Relaxed point defects in CaSc2Se4 (Pnma)

Each is one defect in a periodic cell, named by the atoms that it adds and removes. Nearby atoms may have rearranged, and its site needn't be the most stable one. Unless it was free, the lattice is the bulk crystal's, which may come from another functional.

One Se vacancy (Ca12Sc24Se47, charge +2), relaxed in r2SCAN+rVV10:
83
Lattice="0 -11.6396 0 -12.076 0 0 0 0 -14.0478" pbc="T T T"
Se -4.505 -10.671 -13.676
Se -4.502 -6.722 -13.477
Se -4.502 -2.979 -13.478
Se -1.163 -10.667 -12.987
Se -1.149 -6.792 -13.011
Se -1.149 -2.9 -13.011
Sc -7.064 -10.668 -12.738
Sc -7.137 -6.789 -12.707
Sc -7.137 -2.911 -12.708
Sc -11.414 -8.734 -12.476
Sc -11.414 -4.845 -12.5
Sc -11.412 -0.955 -12.476
Se -9.625 -10.667 -11.74
Se -9.648 -6.792 -11.717
Se -9.648 -2.903 -11.717
Ca -3.104 -8.735 -11.616
Ca -3.042 -4.851 -11.585
Ca -3.101 -0.97 -11.616
Se -6.409 -8.726 -11.052
Se -6.409 -0.968 -11.054
Se -6.479 -4.848 -11.032
Se -0.391 -8.722 -10.042
Se -0.373 -4.849 -10.049
Se -0.39 -0.977 -10.042
Se -3.59 -10.67 -9.359
Ca -9.202 -8.724 -9.44
Ca -9.175 -4.85 -9.407
Ca -9.202 -0.976 -9.439
Se -3.588 -6.787 -9.346
Se -3.587 -2.914 -9.345
Sc -5.341 -8.706 -8.594
Sc -5.376 -4.85 -8.593
Sc -5.34 -0.992 -8.596
Sc -1.016 -10.669 -8.377
Sc -1.013 -6.771 -8.356
Sc -1.012 -2.927 -8.357
Se -7.195 -10.668 -8.203
Se -7.166 -6.805 -8.055
Se -7.164 -2.891 -8.057
Se -10.527 -10.671 -7.505
Se -10.522 -6.792 -7.509
Se -10.521 -2.91 -7.509
Se -1.513 -8.707 -6.56
Se -1.514 -0.991 -6.561
Se -1.514 -4.849 -6.53
Se -4.904 -4.852 -5.964
Se -4.952 -8.836 -5.884
Se -4.953 -0.871 -5.885
Sc -6.875 -10.673 -5.675
Sc -11.019 -8.721 -5.695
Sc -11.019 -4.85 -5.689
Sc -11.02 -0.98 -5.695
Sc -6.711 -6.796 -5.431
Sc -6.712 -2.909 -5.432
Ca -2.672 -10.67 -4.769
Ca -2.899 -6.788 -4.667
Ca -2.898 -2.912 -4.667
Se -8.448 -8.764 -4.602
Se -8.463 -4.851 -4.649
Se -8.45 -0.937 -4.603
Se -11.718 -10.67 -4.019
Se -11.669 -6.796 -4.009
Se -11.67 -2.904 -4.009
Se -5.602 -6.821 -3.001
Se -5.605 -2.885 -3.001
Ca -9.152 -10.668 -2.358
Se -2.505 -8.774 -2.402
Ca -8.973 -6.782 -2.371
Se -2.457 -4.851 -2.369
Ca -8.969 -2.914 -2.372
Se -2.506 -0.929 -2.402
Sc -0.716 -10.673 -1.556
Sc -0.704 -6.785 -1.595
Sc -0.704 -2.92 -1.594
Sc -5.009 -4.852 -1.348
Sc -4.9 -8.532 -1.161
Sc -4.902 -1.172 -1.164
Se -10.974 -8.727 -1.051
Se -10.967 -4.851 -1.068
Se -10.974 -0.977 -1.052
Se -7.497 -8.767 -0.588
Se -7.497 -0.929 -0.589
Se -7.575 -4.849 -0.501

One Sc vacancy (Ca12Sc23Se48, charge -3), relaxed in r2SCAN+rVV10:
83
Lattice="0 -11.6396 0 -12.076 0 0 0 0 -14.0478" pbc="T T T"
Se -4.506 -6.799 -13.555
Se -4.506 -2.906 -13.554
Se -4.502 -10.672 -13.521
Se -1.141 -10.666 -13.026
Se -1.149 -6.786 -13.001
Se -1.149 -2.906 -13.002
Sc -7.083 -10.671 -12.718
Sc -7.071 -6.798 -12.726
Sc -7.071 -2.899 -12.728
Sc -11.418 -8.725 -12.471
Sc -11.417 -4.844 -12.452
Sc -11.418 -0.962 -12.469
Se -9.644 -10.667 -11.691
Se -9.643 -6.792 -11.682
Ca -3.158 -4.853 -11.657
Se -9.642 -2.905 -11.682
Ca -3.174 -8.732 -11.634
Ca -3.174 -0.975 -11.634
Se -6.423 -8.718 -11.05
Se -6.456 -4.847 -11.032
Se -6.423 -0.98 -11.046
Se -0.43 -8.737 -10.048
Se -0.428 -4.851 -10.035
Se -0.432 -0.962 -10.048
Se -3.59 -10.672 -9.354
Ca -9.079 -8.766 -9.38
Se -3.611 -6.794 -9.387
Ca -9.153 -4.851 -9.395
Se -3.612 -2.908 -9.387
Ca -9.08 -0.936 -9.38
Sc -5.356 -4.851 -8.576
Sc -5.409 -8.792 -8.509
Sc -5.407 -0.91 -8.508
Sc -1.023 -10.669 -8.318
Sc -1.065 -6.813 -8.343
Sc -1.065 -2.886 -8.344
Se -7.179 -10.669 -8.065
Se -7.183 -6.777 -8.074
Se -7.183 -2.92 -8.077
Se -10.527 -10.67 -7.521
Se -10.558 -6.786 -7.545
Se -10.558 -2.915 -7.545
Se -1.472 -8.745 -6.508
Se -1.526 -4.849 -6.546
Se -1.472 -0.953 -6.508
Se -4.849 -8.64 -5.98
Se -4.925 -4.853 -5.964
Se -4.847 -1.056 -5.979
Sc -10.929 -8.719 -5.663
Sc -11.002 -4.85 -5.698
Sc -10.927 -0.978 -5.661
Sc -6.706 -6.87 -5.436
Sc -6.701 -2.826 -5.439
Ca -3.162 -10.669 -4.695
Ca -2.94 -6.797 -4.684
Se -8.476 -4.845 -4.678
Ca -2.939 -2.904 -4.686
Se -8.5 -8.648 -4.641
Se -8.498 -1.054 -4.638
Se -11.593 -10.667 -4.003
Se -11.725 -6.766 -4.023
Se -11.727 -2.932 -4.026
Se -5.654 -10.672 -3.031
Se -5.618 -6.788 -2.994
Se -5.616 -2.917 -2.997
Ca -8.724 -10.667 -2.586
Se -2.432 -8.746 -2.373
Ca -8.972 -6.79 -2.436
Ca -8.976 -2.905 -2.433
Se -2.434 -0.958 -2.372
Se -2.446 -4.853 -2.348
Sc -0.638 -10.676 -1.625
Sc -0.681 -6.808 -1.594
Sc -0.682 -2.902 -1.595
Sc -5.002 -8.794 -1.372
Sc -5.005 -0.909 -1.374
Sc -4.993 -4.851 -1.327
Se -10.932 -8.726 -1.045
Se -10.949 -4.853 -1.04
Se -10.933 -0.983 -1.042
Se -7.571 -8.729 -0.491
Se -7.576 -4.848 -0.497
Se -7.573 -0.969 -0.494

One interstitial Se atom (Ca12Sc24Se49, charge -2), relaxed in r2SCAN+rVV10:
85
Lattice="0 -11.6396 0 -12.076 0 0 0 0 -14.0478" pbc="T T T"
Se -4.598 -10.563 -13.453
Se -4.474 -6.79 -13.536
Se -4.603 -3.014 -13.455
Se -1.05 -6.785 -12.982
Se -1.023 -10.277 -12.901
Se -1.02 -3.292 -12.892
Sc -7.16 -10.688 -12.728
Sc -7.029 -6.791 -12.704
Sc -7.164 -2.891 -12.726
Sc -11.792 -0.963 -12.589
Sc -11.207 -8.647 -12.511
Sc -11.207 -4.93 -12.518
Se -9.675 -10.712 -11.694
Se -9.679 -2.861 -11.693
Ca -3.088 -8.696 -11.63
Se -9.52 -6.786 -11.574
Ca -3.083 -4.887 -11.632
Ca -3.355 -0.971 -11.556
Se -6.478 -8.743 -11.008
Se -6.479 -4.834 -11.009
Se -6.467 -0.966 -11.009
Se -0.522 -0.968 -10.092
Se -0.331 -8.697 -10.013
Se -0.325 -4.881 -10.013
Ca -9.21 -0.971 -9.455
Ca -9.194 -8.759 -9.372
Ca -9.198 -4.821 -9.373
Se -3.63 -10.649 -9.323
Se -3.6 -6.791 -9.345
Se -3.628 -2.93 -9.325
Sc -5.406 -8.721 -8.609
Sc -5.406 -4.858 -8.612
Sc -5.425 -0.969 -8.573
Sc -1.031 -10.646 -8.389
Sc -0.996 -6.787 -8.365
Sc -1.031 -2.932 -8.392
Se -7.202 -10.667 -8.029
Se -7.199 -6.786 -8.046
Se -7.201 -2.909 -8.028
Se -10.556 -10.69 -7.518
Se -10.519 -6.79 -7.472
Se -10.555 -2.889 -7.52
Se -1.515 -0.969 -6.615
Se -1.511 -8.709 -6.549
Se -1.513 -4.866 -6.549
Se -4.915 -8.704 -5.982
Se -4.916 -4.876 -5.984
Se -4.906 -0.97 -5.986
Sc -11.028 -8.75 -5.671
Sc -11.028 -4.828 -5.671
Sc -11.063 -0.972 -5.664
Sc -6.691 -10.675 -5.382
Sc -6.723 -6.789 -5.417
Sc -6.69 -2.904 -5.381
Ca -2.931 -10.59 -4.82
Ca -2.926 -2.986 -4.824
Se -8.468 -4.843 -4.65
Se -8.471 -0.967 -4.659
Se -8.466 -8.734 -4.65
Ca -2.899 -6.788 -4.624
Se -11.633 -10.659 -3.991
Se -11.697 -6.788 -4.024
Se -11.634 -2.921 -3.991
Se -5.59 -10.695 -2.98
Se -5.632 -6.791 -3.002
Se -5.591 -2.887 -2.98
Se -2.396 -0.971 -3.017
Se -2.459 -8.734 -2.371
Ca -8.997 -6.788 -2.368
Se -2.457 -4.844 -2.37
Ca -8.965 -2.897 -2.35
Ca -8.969 -10.676 -2.349
Sc -0.672 -6.791 -1.556
Sc -0.834 -10.786 -1.537
Sc -0.835 -2.796 -1.532
Sc -4.993 -8.74 -1.32
Sc -4.992 -4.838 -1.32
Sc -4.598 -0.968 -1.293
Se -10.945 -8.741 -1.112
Se -10.943 -4.841 -1.116
Se -10.903 -0.973 -1.049
Se -7.583 -8.706 -0.487
Se -7.582 -4.872 -0.484
Se -7.43 -0.969 -0.537
Se -2.17 -0.97 -0.128

One interstitial Ca atom (Ca13Sc24Se48, charge +2), relaxed in r2SCAN+rVV10:
85
Lattice="0 -11.6396 0 -12.076 0 0 0 0 -14.0478" pbc="T T T"
Se -4.545 -10.734 -13.56
Se -4.546 -2.846 -13.56
Se -4.462 -6.79 -13.541
Se -1.066 -10.575 -13.013
Se -1.112 -6.786 -13.014
Se -1.065 -2.998 -13.013
Sc -7.112 -10.653 -12.67
Sc -7.036 -6.789 -12.711
Sc -7.112 -2.923 -12.668
Sc -11.352 -8.664 -12.45
Sc -11.351 -4.907 -12.449
Sc -11.343 -0.965 -12.447
Se -9.637 -10.666 -11.658
Se -9.585 -6.787 -11.669
Se -9.637 -2.908 -11.658
Ca -3.135 -8.729 -11.622
Ca -3.134 -4.856 -11.622
Ca -3.341 -0.974 -11.145
Se -6.405 -8.733 -11.028
Se -6.407 -4.841 -11.028
Se -6.428 -0.966 -10.992
Se -0.424 -8.732 -10.055
Se -0.424 -4.845 -10.056
Se -0.494 -0.97 -10.076
Ca -9.173 -8.728 -9.387
Se -3.61 -6.791 -9.366
Ca -9.172 -4.85 -9.387
Ca -9.163 -0.97 -9.377
Se -3.629 -10.624 -9.213
Se -3.628 -2.954 -9.209
Sc -5.392 -8.692 -8.569
Sc -5.391 -4.886 -8.572
Sc -5.454 -0.969 -8.487
Sc -1.06 -6.787 -8.37
Sc -1.028 -10.662 -8.345
Sc -1.027 -2.916 -8.345
Se -7.206 -10.647 -8.064
Se -7.209 -6.786 -8.059
Se -7.204 -2.928 -8.062
Se -10.557 -6.791 -7.556
Se -10.541 -10.665 -7.545
Se -10.541 -2.914 -7.543
Se -1.507 -8.715 -6.536
Se -1.508 -4.86 -6.534
Se -1.501 -0.969 -6.534
Se -4.904 -8.716 -5.964
Se -4.906 -4.864 -5.966
Se -4.928 -0.97 -5.925
Sc -11.009 -8.699 -5.723
Sc -11.009 -4.882 -5.725
Sc -10.992 -0.969 -5.747
Sc -6.742 -10.644 -5.459
Sc -6.742 -2.934 -5.457
Sc -6.711 -6.789 -5.44
Ca -2.919 -10.635 -4.748
Se -8.479 -8.71 -4.673
Ca -2.889 -6.788 -4.665
Se -8.48 -4.865 -4.675
Ca -2.922 -2.943 -4.749
Se -8.467 -0.968 -4.668
Se -11.602 -10.665 -4.061
Se -11.602 -2.913 -4.063
Se -11.642 -6.789 -4.016
Se -5.677 -10.596 -3.028
Se -5.62 -6.791 -2.998
Se -5.673 -2.986 -3.028
Se -2.451 -0.972 -2.625
Ca -8.912 -10.648 -2.405
Se -2.422 -8.73 -2.376
Ca -8.878 -6.786 -2.383
Se -2.421 -4.852 -2.375
Ca -8.917 -2.924 -2.405
Sc -0.533 -10.53 -1.718
Sc -0.533 -3.055 -1.72
Sc -0.655 -6.793 -1.602
Sc -5.309 -0.97 -1.485
Sc -4.968 -8.701 -1.319
Sc -4.968 -4.879 -1.32
Se -11.016 -0.971 -1.059
Se -10.866 -8.694 -1.046
Se -10.866 -4.891 -1.046
Se -7.53 -8.731 -0.466
Se -7.53 -4.842 -0.464
Se -7.694 -0.968 -0.446
Ca -2.512 -0.969 0

Sc in place of one Ca atom (Ca11Sc25Se48, charge +1), relaxed in r2SCAN+rVV10:
84
Lattice="0 -11.6396 0 -12.076 0 0 0 0 -14.0478" pbc="T T T"
Se -4.508 -10.674 -13.566
Se -4.509 -6.799 -13.559
Se -4.509 -2.909 -13.558
Se -1.154 -10.668 -13.01
Se -1.153 -6.793 -13.017
Se -1.153 -2.904 -13.017
Sc -7.089 -10.67 -12.731
Sc -7.098 -6.798 -12.726
Sc -7.099 -2.904 -12.728
Sc -11.422 -8.728 -12.459
Sc -11.424 -4.848 -12.464
Sc -11.422 -0.966 -12.458
Se -9.647 -10.669 -11.698
Ca -3.143 -8.736 -11.664
Se -9.649 -6.789 -11.695
Ca -3.142 -4.855 -11.664
Se -9.65 -2.911 -11.695
Ca -3.143 -0.974 -11.664
Se -6.454 -8.732 -11.039
Se -6.463 -4.85 -11.042
Se -6.457 -0.966 -11.039
Se -0.436 -8.73 -10.024
Se -0.439 -4.85 -10.024
Se -0.438 -0.973 -10.024
Se -3.603 -10.673 -9.385
Ca -9.175 -8.733 -9.411
Se -3.61 -6.795 -9.372
Ca -9.18 -4.852 -9.403
Se -3.612 -2.912 -9.372
Ca -9.174 -0.971 -9.411
Sc -5.363 -8.742 -8.614
Sc -5.383 -4.853 -8.606
Sc -5.364 -0.962 -8.614
Sc -1.061 -10.67 -8.341
Sc -1.072 -6.796 -8.345
Sc -1.074 -2.903 -8.344
Se -7.175 -10.67 -8.066
Se -7.171 -6.81 -8.046
Se -7.172 -2.892 -8.046
Se -10.551 -10.672 -7.523
Se -10.569 -6.808 -7.522
Se -10.571 -2.899 -7.522
Se -1.52 -4.85 -6.52
Se -1.55 -8.802 -6.438
Se -1.553 -0.896 -6.437
Se -4.84 -8.788 -5.964
Se -4.893 -4.854 -5.983
Se -4.843 -0.926 -5.964
Sc -11.003 -8.738 -5.686
Sc -11.012 -4.853 -5.698
Sc -11.005 -0.967 -5.687
Sc -6.716 -10.675 -5.448
Sc -6.69 -6.799 -5.424
Sc -6.69 -2.907 -5.424
Ca -2.903 -6.779 -4.662
Se -8.455 -4.852 -4.675
Ca -2.904 -2.921 -4.662
Sc -2.974 -10.664 -4.628
Se -8.453 -8.747 -4.642
Se -8.456 -0.957 -4.641
Se -11.674 -10.672 -4.012
Se -11.639 -6.79 -4.01
Se -11.638 -2.914 -4.011
Se -5.412 -10.675 -3.106
Se -5.603 -6.795 -3.018
Se -5.601 -2.917 -3.019
Se -2.444 -8.792 -2.496
Se -2.442 -0.914 -2.496
Ca -9.018 -10.669 -2.36
Ca -8.936 -6.787 -2.381
Se -2.43 -4.854 -2.366
Ca -8.937 -2.912 -2.381
Sc -0.67 -10.677 -1.59
Sc -0.661 -6.791 -1.599
Sc -0.662 -2.924 -1.598
Sc -4.969 -8.728 -1.334
Sc -4.983 -4.854 -1.327
Sc -4.967 -0.982 -1.335
Se -10.949 -8.732 -1.04
Se -10.943 -4.856 -1.047
Se -10.949 -0.978 -1.041
Se -7.546 -8.75 -0.541
Se -7.563 -4.852 -0.503
Se -7.545 -0.95 -0.541
